Relaxed structures: amorphous SiO2/HfO2 with an oxide layer of 75% Ba and 25% Tl

Each slab has the added oxide between SiO2 below and HfO2 above. Learned potentials melted, quenched and relaxed it. DFT then relaxed only its middle, for up to 12 steps.

A slab (Ba6Hf24O103Si24Tl2), relaxed in r2SCAN:
159
Lattice="10.5 0 0 0 10.5 0 0 0 30" pbc="T T F"
O 4.412 6.795 5.452
O 7.144 5.593 5.553
O 6.762 8.245 5.591
O 9.366 8.758 5.6
O 7.743 0.365 5.786
O 1.712 7.989 5.782
O 9.973 4.476 6.034
O 1.966 5.513 5.988
Si 6.051 6.814 5.967
Si 2.872 6.86 6.172
Si 7.913 9.271 6.18
O 7.751 3.126 6.331
Si 8.308 4.665 6.357
Si 0.274 8.526 6.42
O 5.55 1.588 6.461
Si 7.18 1.645 6.661
Si 0.908 4.649 6.894
O 0.64 10.018 6.911
O 3.124 0.401 7.012
O 1.903 3.441 7.417
Si 4.538 0.977 7.579
O 5.881 6.712 7.579
O 10.245 7.582 7.619
O 3.268 7.054 7.75
O 8.402 5.485 7.754
O 7.734 9.245 7.829
Si 1.796 0.036 7.882
O 4.245 4.676 7.954
O 7.498 1.3 8.239
O 0.429 5.288 8.326
Si 4.544 6.226 8.337
Si 3.195 3.532 8.428
Si 9.655 6.299 8.404
O 5.365 10.351 8.43
O 4.045 2.17 8.537
O 1.057 1.199 8.777
Si 6.973 10.341 8.788
O 2.264 9.379 8.927
O 2.769 3.951 9.916
O 4.783 6.339 9.889
O 9.346 6.706 9.929
O 7.377 10.1 10.286
Si 0.669 1.225 10.406
Si 2.081 9.111 10.545
O 9.654 0.8 10.754
Ba 6.654 7.523 10.819
O 0.947 7.98 10.851
O 7.407 2.216 11.013
O 1.601 0.08 11.129
O 0.752 5.309 11.094
Si 10.476 6.718 11.149
Si 8.076 0.833 11.225
O 1.032 2.623 11.184
Si 1.788 4.089 11.181
O 3.421 8.746 11.355
Ba 5.673 3.662 11.882
O 7.314 5.595 12.196
O 2.767 4.341 12.443
O 9.629 6.837 12.501
O 7.755 0.098 12.646
O 5.538 8.989 12.838
Si 3.95 8.431 12.907
O 3.886 6.786 13.051
O 5.272 1.145 13.34
Si 8.44 5.91 13.275
Si 6.296 10.412 13.448
Si 3.386 5.341 13.68
Ba 2.683 1.239 13.852
O 3.183 9.218 14.046
O 9.002 4.648 14.107
O 4.583 4.446 14.229
O 8.009 6.86 14.544
O 2.171 5.577 14.726
Tl 8.953 9.103 14.907
O 6.816 10.086 14.932
O 1.391 3.014 15.079
Si 1.606 4.427 15.802
Hf 8.803 5.493 15.984
Ba 4.835 9.504 16.323
O 0.216 5.107 16.351
Tl 10.497 1.633 16.587
Ba 5.104 3.38 16.568
O 3.005 0.672 16.916
O 2.671 4.278 17.012
O 3.542 7.442 17.03
O 7.763 4.231 17.067
O 8.9 7.167 17.125
Ba 1.11 7.704 17.091
O 6.1 7.406 17.521
Si 4.638 6.956 18.049
O 4.617 5.379 18.515
Hf 7.852 7.791 18.693
Hf 2.567 0.836 18.824
O 1.339 2.506 18.809
O 3.909 2.537 18.846
O 9.09 9.571 18.768
O 1.364 9.67 18.794
O 9.14 2.215 18.861
O 6.578 2.282 18.908
O 1.513 5.86 18.938
O 6.568 9.581 18.88
Hf 7.904 3.916 19.085
Hf 2.697 4.225 19.132
O 7.269 5.852 19.285
Hf 7.976 0.619 19.423
O 4.485 7.619 19.601
O 9.504 7.456 19.97
O 4.14 0.365 20.087
O 9.525 4.324 20.198
Hf 0.136 9.38 20.335
Hf 0.084 2.396 20.426
Hf 5.186 2.374 20.413
Hf 5.594 5.79 20.452
Hf 0.289 6.003 20.464
Hf 5.377 9.324 20.471
O 4.178 4.24 20.678
O 9.39 0.612 20.812
O 1.419 0.756 20.846
O 6.678 3.982 20.857
O 1.463 4.078 20.898
O 6.629 7.686 20.948
O 6.582 0.634 20.961
O 1.33 7.742 20.983
O 0.24 2.4 22.552
O 5.486 2.401 22.576
O 0.238 5.898 22.552
O 5.485 5.9 22.575
O 0.238 9.399 22.552
O 5.485 9.4 22.576
O 2.768 2.393 22.761
O 8.013 2.402 22.76
O 2.767 5.895 22.759
O 8.012 5.9 22.76
O 2.768 9.395 22.762
O 8.01 9.401 22.762
Hf 1.653 0.644 23.04
Hf 1.653 4.144 23.037
Hf 1.652 7.645 23.037
Hf 6.898 0.651 23.057
Hf 6.898 4.15 23.058
Hf 6.898 7.649 23.058
Hf 9.49 2.399 24.14
Hf 9.49 5.898 24.14
Hf 9.489 9.399 24.14
Hf 4.233 2.394 24.159
Hf 4.232 5.894 24.157
Hf 4.233 9.394 24.159
O 0.281 0.649 24.508
O 5.528 0.648 24.532
O 0.283 4.146 24.508
O 5.529 4.148 24.533
O 0.282 7.649 24.507
O 5.529 7.646 24.532
O 3.085 0.644 24.58
O 8.342 0.652 24.575
O 3.085 4.144 24.575
O 8.344 4.151 24.576
O 3.085 7.644 24.575
O 8.343 7.649 24.574

A slab (Ba6Hf24O103Si24Tl2), relaxed in r2SCAN:
159
Lattice="10.5 0 0 0 10.5 0 0 0 29" pbc="T T F"
O 4.008 6.889 5.02
O 1.86 5.415 5.146
O 0.987 2.714 5.158
O 1.375 8.033 5.204
O 0.278 0.039 5.35
O 5.607 4.732 5.39
O 6.736 7.254 5.404
Si 2.464 6.873 5.616
O 9.162 8.438 5.558
O 5.872 1.86 5.741
Si 5.41 6.345 5.714
Si 0.933 4.253 5.779
O 9.908 4.815 5.885
Si 0.179 8.973 5.857
Si 1.073 1.298 6.009
O 6.916 9.828 6.003
O 2.594 0.757 6.231
Si 6.163 3.413 6.207
O 7.766 3.491 6.226
Si 7.649 8.38 6.195
Si 6.219 0.589 6.738
Si 8.824 4.387 7.025
O 2.664 7.051 7.236
O 1.383 4.031 7.309
O 5.21 6.527 7.312
O 4.829 0.07 7.434
O 0.527 1.597 7.539
O 0.377 8.959 7.455
Si 3.307 0.58 7.686
O 5.564 3.476 7.708
O 8.032 5.595 7.705
O 7.292 1.156 7.85
O 7.77 8.082 7.806
Si 3.836 6.4 8.163
O 3.392 2.081 8.308
Si 0.557 3.048 8.288
O 9.531 3.603 8.266
O 3.46 4.846 8.286
Si 4.21 3.451 8.572
O 2.446 10.055 8.648
Si 7.953 6.797 8.742
Si 1.066 9.261 8.88
O 9.414 6.699 9.395
Si 7.145 0.705 9.535
O 4.172 7.046 9.616
O 1.301 7.824 9.629
O 5.839 10.341 9.718
O 1.101 3.284 9.818
O 6.829 6.65 9.899
O 0.371 10.171 10.009
O 4.612 3.348 10.073
O 8.399 10.292 10.103
Si 0.074 7.098 10.412
O 7.051 2.013 10.579
Si 5.414 6.857 10.695
O 0.634 5.716 11.053
Si 9.638 9.876 11.067
Si 1.213 4.186 11.185
Ba 4.177 10.079 11.275
O 9.844 8.191 11.388
Si 4.37 4.051 11.467
O 5.166 5.458 11.533
O 2.773 4.268 11.688
O 5.438 7.977 11.807
Si 6.629 2.259 12.153
O 5.111 2.989 12.393
O 0.357 3.477 12.365
O 9.748 0.022 12.499
O 6.265 0.756 12.785
O 7.64 3.138 12.987
Ba 8.123 5.5 13.222
Tl 1.636 0.448 13.449
Si 0.545 3.646 13.999
Tl 4.471 7.391 14.051
O 0.764 5.23 14.272
Si 5.728 0.671 14.352
O 1.748 2.693 14.534
O 4.699 9.915 14.552
Ba 9.167 9.405 14.8
O 5.229 2.075 14.855
O 9.807 3.188 14.945
O 6.963 0.212 15.374
O 9.102 6.771 15.377
O 6.546 7.936 15.372
O 0.592 0.329 15.48
Ba 3.835 3.976 15.533
O 6.693 5.224 15.502
Ba 7.435 2.826 16.04
Hf 0.249 5.733 16.198
Hf 0.621 2.057 16.396
Hf 5.673 9.41 16.461
Hf 7.481 6.588 16.577
O 1.564 7.057 16.616
O 1.109 4.071 16.912
O 3.879 8.789 17.194
O 5.033 0.658 17.435
O 9.499 1.796 17.592
O 9.149 5.375 17.579
O 3.7 5.541 17.593
O 2.106 1.616 17.721
O 5.237 3.339 17.692
O 6.665 8.361 17.909
O 9.33 8.639 18.072
Hf 3.2 0.044 18.175
Hf 2.847 7.267 18.191
O 6.776 5.777 18.537
O 1.865 9.184 18.781
Hf 4.982 5.032 18.974
O 7.136 0.408 19.143
Hf 5.514 1.887 19.054
O 7.27 3.09 19.253
O 1.225 6.68 19.286
Hf 8.76 1.672 19.395
Ba 1.7 3.883 19.431
Hf 8.431 5.064 19.389
Hf 7.841 8.985 19.35
Hf 0.242 8.366 19.47
O 4.181 0.364 19.833
O 4.16 6.738 19.806
O 4.337 3.383 19.996
O 9.655 3.47 19.954
O 9.065 6.999 19.995
O 9.521 10.274 19.986
O 2.787 1.659 21.597
O 8.038 1.662 21.586
O 2.787 5.158 21.597
O 8.041 5.164 21.583
O 2.784 8.666 21.598
O 8.037 8.673 21.583
O 0.069 1.663 21.788
O 5.316 1.66 21.791
O 0.07 5.161 21.785
O 5.316 5.164 21.783
O 0.067 8.665 21.79
O 5.313 8.664 21.784
Hf 4.202 3.411 22.077
Hf 9.455 3.411 22.068
Hf 4.201 6.912 22.078
Hf 9.457 6.913 22.066
Hf 4.199 10.412 22.08
Hf 9.453 10.415 22.071
Hf 1.539 1.66 23.183
Hf 6.793 1.661 23.174
Hf 1.538 5.158 23.181
Hf 6.792 5.164 23.168
Hf 1.537 8.662 23.184
Hf 6.79 8.664 23.169
O 8.086 3.414 23.539
O 8.088 6.916 23.536
O 8.087 10.415 23.546
O 0.391 3.413 23.604
O 2.835 3.408 23.553
O 5.646 3.416 23.599
O 0.394 6.91 23.599
O 2.836 6.911 23.553
O 5.647 6.914 23.597
O 0.391 10.413 23.604
O 2.835 10.411 23.559
O 5.645 10.41 23.602

A slab (Ba6Hf24O103Si24Tl2), relaxed in r2SCAN:
159
Lattice="10.5 0 0 0 10.5 0 0 0 30" pbc="T T F"
O 7.545 0.778 5.407
O 10.329 0.141 5.524
O 1.851 8.677 5.635
O 4.796 1.503 5.751
O 2.276 0.732 5.901
O 6.737 3.185 5.92
O 2.401 5.958 5.853
Si 8.825 0.057 6.136
O 4.416 7.71 6.137
O 8.548 8.969 6.131
Si 6.364 1.635 6.165
Si 1.202 10.078 6.229
O 6.147 5.694 6.331
Si 2.773 7.508 6.289
O 2.776 3.269 6.411
Si 3.366 1.736 6.518
Si 2.027 4.667 6.821
O 0.393 4.509 6.867
Si 6.69 4.343 7.032
O 9.346 6.672 7.072
Si 5.548 6.995 7.093
Si 8.456 7.984 7.397
O 8.212 4.478 7.575
O 6.854 7.806 7.605
O 8.913 0.657 7.668
O 6.475 1.238 7.747
Si 9.656 5.201 7.683
O 0.888 9.844 7.819
O 2.497 7.604 7.888
O 3.584 1.217 8.034
O 5.593 3.934 8.174
O 2.55 5.073 8.309
O 4.798 6.534 8.453
Si 7.773 1.135 8.73
O 9.142 8.653 8.701
Si 3.217 6.475 8.799
Si 0.05 9.358 9.121
O 10.115 5.268 9.23
Si 3.916 1.21 9.622
O 8.163 2.433 9.603
Si 5.411 3.827 9.782
O 7.456 0.042 9.892
O 10.046 0.127 10.025
O 5.076 2.281 10.036
O 2.472 1.474 10.306
O 0.521 8.308 10.321
O 4.562 10.386 10.349
O 4.241 4.682 10.395
O 3.083 6.776 10.355
O 6.815 4.405 10.452
Si 10.408 5.168 10.809
Si 8.021 3.381 10.929
Si 8.711 10.3 10.903
Ba 5.771 7.223 11.082
O 1.447 5.181 11.202
O 9.493 3.91 11.264
O 8.602 8.753 11.37
Si 3.148 5.302 11.52
O 9.598 6.395 11.505
Si 10.025 7.959 11.629
Si 2.111 1.064 11.854
Si 4.833 10.482 12.003
O 8.768 0.695 12.235
O 1.398 10.207 12.193
O 7.458 2.869 12.355
O 6.188 0.682 12.538
O 1.147 2.237 12.475
O 3.066 3.95 12.533
O 4.864 9 12.548
O 3.635 0.953 12.563
O 3.99 6.226 12.559
Si 7.528 1.402 13.072
Ba 2.546 8.145 13.231
O 10.426 8.156 13.158
Si 1.816 3.43 13.409
O 0.767 4.493 14.015
Ba 0.12 0.461 14.41
O 7.886 1.336 14.607
O 2.37 2.543 14.659
Tl 4.669 2.321 14.776
Ba 9.626 6.321 14.854
O 1.965 9.383 15.441
Tl 5.53 5.964 15.995
Ba 1.429 3.816 16.566
O 3.947 0.797 16.788
O 7.629 6.653 16.834
O 0.545 6.308 16.863
Hf 3.129 9.518 16.882
O 10.407 1.818 17.058
Ba 7.586 1.558 17.321
O 4.007 7.733 17.341
O 5.417 3.01 18.251
O 2.074 10.154 18.48
O 5.687 0.139 18.646
O 9.242 4.997 18.633
O 9.284 0.016 18.668
Hf 0.523 1.115 18.736
Hf 4.215 1.546 18.738
O 2.291 2.334 18.72
O 2.359 5.096 18.678
O 5.709 5.709 18.783
Hf 0.477 6.27 18.777
Hf 7.713 6.487 18.758
Hf 3.817 6.588 19.045
O 9.538 7.565 19.324
O 1.911 7.554 19.441
O 7.183 8.251 19.606
O 7.502 2.875 19.91
O 0.212 2.621 20.079
Hf 5.787 4.003 20.07
Hf 2.283 3.789 20.247
O 4.226 8.153 20.215
Hf 9.037 9.339 20.174
Hf 5.785 9.524 20.226
Hf 9.139 3.886 20.311
Hf 2.383 9.263 20.311
O 4.118 2.825 20.441
O 3.905 0.145 20.633
O 0.518 10.217 20.648
O 0.539 5.167 20.684
O 3.913 5.309 20.717
O 7.518 5.342 20.69
O 7.491 0.001 20.814
O 2.235 4.093 22.371
O 5.736 4.092 22.369
O 9.239 4.094 22.367
O 2.228 9.344 22.364
O 5.737 9.342 22.364
O 9.247 9.344 22.364
O 2.235 1.371 22.558
O 5.737 1.368 22.559
O 9.238 1.371 22.555
O 2.234 6.619 22.56
O 5.735 6.617 22.561
O 9.236 6.62 22.556
Hf 0.486 0.252 22.849
Hf 3.983 0.257 22.847
Hf 7.489 0.255 22.845
Hf 0.484 5.502 22.851
Hf 3.983 5.503 22.854
Hf 7.486 5.504 22.851
Hf 9.238 2.838 23.949
Hf 2.233 8.091 23.948
Hf 5.736 8.09 23.947
Hf 9.238 8.09 23.947
Hf 2.235 2.837 23.953
Hf 5.737 2.839 23.95
O 0.482 4.13 24.325
O 3.986 4.133 24.326
O 7.488 4.132 24.322
O 0.487 9.382 24.326
O 3.982 9.383 24.315
O 7.488 9.383 24.315
O 0.486 1.687 24.376
O 3.986 1.691 24.374
O 7.487 1.69 24.373
O 0.483 6.938 24.376
O 3.984 6.943 24.376
O 7.486 6.942 24.374

A slab (Ba6Hf24O103Si24Tl2), relaxed in r2SCAN:
159
Lattice="10.5 0 0 0 10.5 0 0 0 30" pbc="T T F"
O 3.939 5.173 5.508
O 6.318 6.711 5.485
O 1.421 1.264 5.739
O 8.316 8.392 5.663
O 9.181 1.003 5.805
O 1.202 4.577 5.803
O 3.978 0.631 5.939
O 0.269 9.429 5.939
O 8.992 4.563 6.001
O 10.44 6.802 6.011
O 5.67 9.144 5.971
O 6.534 1.057 6.164
Si 5.37 5.598 6.176
Si 6.825 8.054 6.246
Si 0.126 0.5 6.322
O 6.305 4.277 6.333
Si 2.709 4.539 6.395
Si 9.786 8.22 6.37
Si 10.389 5.257 6.484
Si 5.329 0.082 6.614
Si 2.78 1.459 6.608
O 3.137 3.019 6.693
Si 7.97 1.132 6.886
Si 7.769 4.099 6.991
O 8.038 2.604 7.521
O 4.993 6.322 7.577
O 2.613 5.385 7.78
O 0.086 0.824 7.935
O 7.034 8.044 7.875
O 9.595 8.329 7.985
O 8.042 10.459 7.998
O 2.591 0.856 8.109
O 10.423 5.112 8.118
O 5.168 0.045 8.237
O 7.86 4.992 8.341
Si 3.793 6.082 8.62
Si 8.206 8.943 8.564
Si 1.27 0.757 9.036
O 3.005 7.498 9.099
Si 9.235 4.966 9.21
O 1.266 9.691 9.572
Si 5.135 10.41 9.827
O 4.283 5.402 9.996
Si 2.527 8.765 10.006
O 9.696 3.668 10.102
O 8.646 8.913 10.092
O 3.696 9.831 10.11
O 1.134 1.859 10.163
O 6.221 9.324 10.312
O 8.768 6.036 10.378
O 5.26 1.175 10.836
Si 0.151 2.769 11.075
Si 7.536 9.119 11.223
Si 4.768 5.816 11.52
O 6.361 5.419 11.601
O 2.375 8.384 11.608
Si 7.826 6.136 11.744
O 4.76 7.447 11.704
Tl 0.726 6.265 11.853
O 9.733 1.811 12.007
O 7.877 10.45 12.022
O 1.052 3.669 12.06
O 7.541 7.743 12.069
Si 4.765 1.026 12.403
Si 3.764 8.459 12.493
O 3.757 5.205 12.629
O 3.535 2.003 12.688
O 4.358 9.955 12.711
Si 9.182 0.51 12.847
O 8.666 5.659 13.009
O 10.149 9.858 13.288
O 5.938 1.383 13.441
Hf 2.563 3.492 13.512
O 3.526 7.903 13.989
O 8.454 1.254 14.156
O 1.355 5.443 14.293
Ba 9.581 3.711 14.41
Si 6.933 0.696 14.556
Ba 8.841 7.886 14.616
O 6.947 9.592 14.593
O 1.433 2.575 14.793
Hf 3.024 6.148 14.889
O 3.723 4.299 15.134
Tl 0.895 0.321 15.67
O 6.486 1.212 16
Ba 4.745 9.333 15.999
O 8.437 3.705 16.622
Ba 5.901 3.627 16.734
O 2.915 6.935 16.684
O 7.673 7.273 16.767
O 2.949 0.517 16.859
Ba 2.275 3.346 17.283
Ba 8.347 0.36 17.717
O 10.3 2.192 18.253
O 4.757 1.836 18.426
O 4.782 5.593 18.37
O 9.976 5.559 18.395
O 9.537 8.674 18.44
Hf 8.917 3.729 18.491
Hf 8.387 6.985 18.5
O 4.175 8.916 18.589
Hf 3.246 6.867 18.697
Hf 3.249 0.439 18.796
O 7.475 2.469 19.1
O 7.487 5.107 19.09
O 2.204 5.154 19.104
O 1.408 10.322 19.365
O 2.344 2.139 19.547
O 6.738 10.418 19.591
O 6.859 7.48 19.748
O 1.606 7.496 19.783
Hf 5.859 1.824 20.041
Hf 0.156 8.923 20.049
Hf 0.527 1.737 20.068
Hf 5.795 5.512 20.061
Hf 0.579 5.631 20.092
Hf 5.573 8.955 20.117
O 10.109 3.702 20.462
O 4.403 0.215 20.614
O 9.72 0.201 20.616
O 5.052 3.691 20.569
O 4.411 7.085 20.563
O 9.667 7.111 20.609
O 0.486 1.92 22.232
O 5.736 1.921 22.234
O 0.486 5.429 22.23
O 5.736 5.425 22.233
O 0.488 8.927 22.231
O 5.737 8.926 22.233
O 3.209 1.93 22.427
O 8.458 1.931 22.427
O 3.209 5.429 22.428
O 8.457 5.43 22.426
O 3.209 8.929 22.427
O 8.46 8.928 22.427
Hf 4.324 0.179 22.716
Hf 9.574 0.179 22.715
Hf 4.323 3.68 22.72
Hf 9.572 3.681 22.716
Hf 4.324 7.18 22.717
Hf 9.574 7.179 22.715
Hf 1.738 1.926 23.816
Hf 6.989 1.927 23.818
Hf 1.738 5.428 23.816
Hf 6.989 5.428 23.818
Hf 1.738 8.928 23.816
Hf 6.99 8.928 23.817
O 0.445 0.179 24.188
O 2.886 0.178 24.24
O 5.696 0.18 24.189
O 8.137 0.178 24.24
O 0.446 3.68 24.186
O 2.886 3.678 24.244
O 5.696 3.678 24.191
O 8.137 3.68 24.243
O 0.445 7.181 24.188
O 2.886 7.178 24.241
O 5.696 7.182 24.189
O 8.137 7.177 24.242

A slab (Ba6Hf24O103Si24Tl2), relaxed in r2SCAN:
159
Lattice="10.5 0 0 0 10.5 0 0 0 30" pbc="T T F"
O 1.486 5.811 5.368
O 2.027 2.975 5.624
O 1.448 0.438 5.662
O 0.643 8.482 5.725
O 9.312 0.175 6.043
O 3.98 1.221 6.039
O 10.128 4.132 6.121
Si 1.259 4.335 6.082
O 6.756 0.891 6.205
Si 1.515 7.2 6.277
O 5.111 9.277 6.286
Si 0.287 9.986 6.284
Si 2.407 1.551 6.358
O 3.102 7.544 6.491
Si 5.26 0.381 6.61
Si 8.188 0.898 7.017
Si 4.492 8.036 7.169
O 8.543 2.497 7.344
O 7.865 5.227 7.298
Si 9.067 4.085 7.376
O 5.612 6.841 7.365
O 1.867 4.511 7.585
O 0.76 6.857 7.683
O 0.387 9.993 7.907
O 2.063 1.444 7.988
O 5.217 0.581 8.211
Si 6.961 6.324 8.163
O 8.077 10.421 8.362
Si 0.943 5.465 8.505
O 10.018 4.666 8.627
O 7.754 7.709 8.596
O 4.125 8.691 8.626
Si 0.948 0.635 8.908
Si 7.744 9.156 9.339
Si 4.861 9.972 9.319
O 6.424 5.532 9.429
O 10.405 1.691 9.543
O 1.641 5.627 9.921
O 6.287 9.533 9.94
O 1.505 10.073 10.094
O 4.116 0.257 10.525
O 8.742 9.029 10.589
O 8.871 3.713 10.724
O 4.235 5.44 10.78
Si 5.791 5.926 10.878
Si 9.868 2.389 10.95
Si 2.707 5.909 11.098
O 9.086 6.469 11.182
O 2.622 7.565 11.256
Si 1.741 8.988 11.323
O 5.878 7.376 11.432
Si 8.498 5.031 11.633
O 0.703 2.888 11.687
O 8.967 1.386 11.807
O 6.84 4.958 11.752
Si 9.254 8.023 11.766
O 0.338 8.439 11.911
Ba 6.558 2.292 12.027
Si 3.661 0.605 12.081
O 3.13 2.161 12.133
O 2.32 4.854 12.297
O 2.537 9.94 12.418
Si 1.955 3.256 12.667
O 4.959 0.475 13.026
O 9.04 4.722 13.114
O 8.562 8.197 13.195
Ba 5.996 8.577 13.468
Tl 10.273 0.673 13.769
O 1.63 3.075 14.196
O 6.812 3.784 14.4
Si 8.429 3.949 14.414
O 9.119 2.536 14.647
Tl 2.879 6.623 14.752
O 8.633 5.022 15.654
Ba 9.559 7.666 15.699
O 5.184 6.281 15.827
Ba 6.203 1 16.199
O 4.898 3.583 16.24
O 5.385 8.944 16.167
Hf 6.613 4.721 16.361
Ba 0.269 3.286 16.457
O 2.514 5.051 16.594
O 8.368 9.783 16.606
Si 5.637 7.507 16.818
O 1.961 7.555 16.881
Si 3.528 3.866 16.982
O 7.461 2.951 17.084
O 7.183 6.927 17.061
O 2.676 2.485 17.193
Ba 2.753 9.839 17.667
O 4.715 7.431 18.226
Hf 2.71 6.502 18.338
O 9.558 1.409 18.458
O 6.489 4.926 18.453
O 9.466 7.724 18.465
Hf 8.665 9.777 18.482
O 4.561 1.239 18.576
O 3.81 4.373 18.598
O 0.3 9.775 18.731
O 9.088 4.593 18.767
Hf 8.077 2.739 18.927
O 7.216 0.704 19.085
Hf 7.949 6.441 19.062
Hf 2.942 2.373 19.24
O 7.114 8.434 19.33
O 1.103 5.936 19.366
O 1.109 3.096 19.53
O 2.279 8.129 19.536
O 2.114 0.727 19.881
Hf 0.34 8.059 19.985
Hf 0.18 0.997 20.115
Hf 5.627 1.072 20.211
Hf 5.386 4.629 20.153
Hf 10.457 4.574 20.24
Hf 5.39 7.917 20.234
O 6.612 2.941 20.291
O 6.647 6.235 20.577
O 4.117 6.255 20.619
O 4.697 9.772 20.633
O 9.394 2.747 20.718
O 4.179 2.819 20.74
O 9.421 6.395 20.695
O 9.55 9.796 20.725
O 5.422 1.047 22.348
O 0.169 1.057 22.336
O 5.426 4.55 22.346
O 0.171 4.554 22.34
O 0.173 8.051 22.34
O 5.426 8.042 22.351
O 2.895 1.042 22.532
O 8.141 1.057 22.54
O 2.896 4.542 22.534
O 8.144 4.559 22.545
O 2.899 8.041 22.539
O 8.144 8.054 22.543
Hf 4.012 2.794 22.825
Hf 9.257 2.807 22.825
Hf 4.014 6.29 22.829
Hf 9.259 6.306 22.829
Hf 4.012 9.793 22.83
Hf 9.256 9.806 22.823
Hf 1.422 1.045 23.92
Hf 6.673 1.052 23.933
Hf 1.423 4.543 23.923
Hf 6.673 4.552 23.935
Hf 1.424 8.043 23.924
Hf 6.675 8.05 23.938
O 0.129 2.802 24.296
O 2.571 2.791 24.347
O 5.379 2.802 24.302
O 0.127 6.301 24.302
O 2.568 6.29 24.348
O 5.376 6.294 24.311
O 0.126 9.806 24.294
O 2.567 9.792 24.347
O 5.376 9.799 24.309
O 7.822 2.804 24.355
O 7.821 6.306 24.361
O 7.819 9.804 24.352

A slab (Ba6Hf24O103Si24Tl2), relaxed in r2SCAN:
159
Lattice="10.5 0 0 0 10.5 0 0 0 30" pbc="T T F"
O 1.109 0.936 5.44
O 3.78 10.468 5.361
O 6.567 9.819 5.62
O 9.047 0.356 5.651
O 8.426 7.992 5.778
Si 2.573 0.771 6.121
Si 8.095 9.594 6.152
Si 10.237 1.318 6.275
O 10.096 2.97 6.285
O 6.473 6.124 6.277
Si 5.128 10.182 6.285
O 3.135 2.263 6.459
O 8.878 5.301 6.524
Si 7.968 6.648 6.634
O 5.051 3.951 6.805
O 5.435 1.147 6.967
Si 9.962 4.317 7.248
O 4.681 8.892 7.171
Si 4.541 2.48 7.256
Si 5.628 5.337 7.428
O 0.673 5.413 7.527
O 2.347 10.496 7.557
O 10.433 0.871 7.83
O 8.275 9.634 7.765
O 2.32 7.533 7.946
O 4.578 6.407 8.036
O 7.896 7.128 8.203
Si 3.906 7.888 8.184
Si 0.96 6.769 8.421
O 10.276 7.886 8.409
O 6.603 4.826 8.626
Si 1.273 0.52 8.661
O 9.624 3.639 8.694
Si 8.754 8.41 8.717
O 4.354 2.448 8.862
O 1.887 1.845 9.351
O 4.326 8.492 9.646
O 1.317 6.373 9.932
O 0.962 10.025 9.893
Si 3.259 2.318 10.119
Si 6.716 5.183 10.19
Si 9.297 3.836 10.276
O 8.438 8.661 10.262
Ba 6.204 0.477 10.42
O 5.975 6.594 10.383
O 8.322 5.137 10.478
O 2.802 3.72 10.841
O 8.537 2.519 10.893
Si 4.715 7.486 10.898
O 3.958 1.304 11.118
O 0.163 3.998 11.068
O 6.015 4.114 11.201
O 3.399 6.756 11.372
Si 1.613 6.943 11.454
Si 0.96 9.882 11.53
O 10.323 7.145 11.725
Si 9.207 8.275 11.691
Si 1.573 4.133 11.832
O 1.85 8.566 11.85
O 9.926 9.684 12.032
O 5.48 8.36 12.062
O 1.416 0.689 12.344
Si 8.23 2.237 12.53
O 1.636 5.619 12.49
O 7.085 1.144 12.619
Si 6.24 4.334 12.829
O 8.044 7.975 12.761
O 6.407 5.959 13.001
O 1.55 3.106 13.084
Si 6.501 7.587 13.134
O 9.652 1.904 13.241
O 7.72 3.676 13.17
Si 0.736 1.717 13.467
O 5.126 3.783 13.792
Ba 3.912 1.518 13.909
O 6.14 7.94 14.61
O 1.276 1.333 14.903
Ba 3.87 6.412 14.982
Ba 9.318 6.674 15.152
Tl 1.192 9.48 16.081
Tl 1.316 3.686 16.231
Ba 6.537 3.332 16.294
O 4.32 1.318 16.37
O 3.579 8.409 16.426
Ba 6.493 9.74 16.374
O 4.262 4.758 16.636
O 8.731 4.86 16.599
O 8.652 8.301 16.773
O 8.011 1.26 16.996
O 2.299 10.187 18.116
Hf 3.702 1.331 18.229
O 2.569 3.13 18.222
O 10.424 3.033 18.324
O 2.604 6.465 18.328
O 10.478 6.58 18.31
O 5.126 6.773 18.401
Hf 3.619 8.309 18.365
O 5.119 2.946 18.494
Hf 3.895 4.847 18.546
Hf 9.26 4.844 18.487
O 4.929 10.065 18.465
Hf 9.02 1.48 18.614
O 10.011 10.109 18.559
Hf 9.129 8.151 18.66
O 7.895 3.426 18.978
O 8.051 6.289 19.235
O 7.329 8.681 19.407
O 7.467 1.096 19.871
Hf 1.276 6.53 19.945
Hf 1.108 10.146 19.913
O 2.322 1.314 20.032
Hf 6.309 2.901 20.047
Hf 1.273 3.06 19.962
Hf 6.285 6.789 19.97
O 2.251 8.391 19.96
Hf 6.099 10.112 20.086
O 2.437 4.779 20.186
O 5.379 4.868 20.297
O 10.359 4.823 20.383
O 10.279 8.272 20.448
O 4.993 1.338 20.503
O 10.306 1.407 20.456
O 5.015 8.353 20.523
O 0.985 3.09 22.113
O 6.238 3.09 22.119
O 0.988 6.586 22.111
O 6.237 6.591 22.12
O 0.987 10.087 22.113
O 6.24 10.087 22.118
O 3.712 3.092 22.315
O 8.958 3.091 22.307
O 3.71 6.593 22.314
O 8.96 6.593 22.306
O 3.71 10.094 22.315
O 8.962 10.091 22.307
Hf 4.826 1.343 22.607
Hf 10.075 1.343 22.595
Hf 4.826 4.844 22.604
Hf 10.075 4.842 22.593
Hf 4.824 8.344 22.605
Hf 10.076 8.342 22.594
Hf 2.239 3.091 23.7
Hf 7.492 3.089 23.701
Hf 2.238 6.589 23.7
Hf 7.494 6.592 23.701
Hf 2.237 10.091 23.701
Hf 7.494 10.088 23.701
O 0.946 1.341 24.068
O 3.386 1.342 24.13
O 6.2 1.34 24.076
O 8.641 1.34 24.123
O 0.945 4.842 24.067
O 3.387 4.842 24.128
O 6.199 4.844 24.076
O 8.639 4.842 24.12
O 0.945 8.341 24.068
O 3.384 8.342 24.128
O 6.198 8.346 24.075
O 8.642 8.34 24.124
